Relaxed point defects in Tc5W7Zn2Si22 (P4/mmm)

Each is one defect in a periodic cell, named by the atoms that it adds and removes. Nearby atoms may have rearranged, and its site needn't be the most stable one. Unless it was free, the lattice is the bulk crystal's, which may come from another functional.

One interstitial H atom (HSi44Tc10W14Zn4), relaxed in r2SCAN with the lattice free:
73
Lattice="4.5111 -4.5111 0 -0.0065 -9.0287 0.0024 -0.0098 -22.5652 -23.4363" pbc="T T T"
Si 4.485 -33.84 -22.156
Si 2.252 -31.607 -22.156
Si 2.213 -27.048 -22.171
Si 0.022 -24.856 -22.171
Si 2.368 -29.213 -20.865
Zn 4.413 -27.167 -20.886
Zn 4.49 -31.602 -20.844
Si 2.243 -24.826 -20.816
H 1.136 -21.423 -20.297
Tc 4.495 -29.345 -19.443
Tc 2.236 -27.086 -19.443
Tc 4.485 -24.837 -19.446
Tc 2.232 -22.584 -19.446
Si 4.501 -22.569 -18.273
Si 4.475 -27.106 -18.246
Si 2.24 -24.83 -18.218
Si 2.254 -20.305 -18.206
Si 4.495 -29.349 -16.9
Si 2.231 -27.086 -16.9
Si 4.496 -24.831 -16.902
Si 2.239 -22.574 -16.902
W 4.493 -27.088 -15.637
W 2.238 -24.832 -15.621
W 4.496 -22.573 -15.639
W 2.241 -20.317 -15.622
Si 4.495 -24.83 -14.323
Si 2.24 -22.574 -14.323
Si 4.499 -20.316 -14.323
Si 2.243 -18.06 -14.323
Si 4.497 -22.573 -13
Si 2.242 -20.317 -12.998
Si 4.5 -18.058 -13
Si 2.245 -15.803 -13
W 4.499 -20.315 -11.713
W 2.244 -18.059 -11.713
W 4.502 -15.801 -11.715
W 2.247 -13.545 -11.715
Si 4.498 -22.572 -10.42
Si 2.242 -20.316 -10.42
Si 4.501 -18.058 -10.421
Si 2.245 -15.802 -10.422
Si 4.5 -20.314 -9.096
Si 2.244 -18.059 -9.096
Si 4.503 -15.8 -9.097
Si 2.248 -13.544 -9.097
W 4.502 -18.057 -7.791
W 2.246 -15.801 -7.805
W 4.505 -13.542 -7.792
W 2.249 -11.287 -7.806
Si 4.504 -15.8 -6.518
Si 2.248 -13.544 -6.518
Si 4.507 -11.285 -6.519
Si 2.252 -9.03 -6.519
Si 2.247 -15.801 -5.204
Si -0.009 -13.545 -5.151
Si 2.25 -11.286 -5.205
Si -0.005 -9.031 -5.154
Tc 2.249 -13.543 -3.984
Tc -0.007 -11.287 -3.984
Tc 2.252 -9.029 -3.986
Tc -0.003 -6.774 -3.986
Si 2.252 -11.285 -2.642
Zn -0.004 -9.03 -2.597
Si 2.254 -6.771 -2.641
Zn -0.002 -4.516 -2.595
Si 2.246 -9.023 -1.326
Si 0.002 -6.779 -1.326
Si 4.508 -6.764 -1.33
Si 2.262 -4.518 -1.33
W 2.253 -11.283 -0.017
Tc 0 -9.025 -0.004
Tc 4.507 -9.03 -0.004
W 2.257 -6.768 -0.001
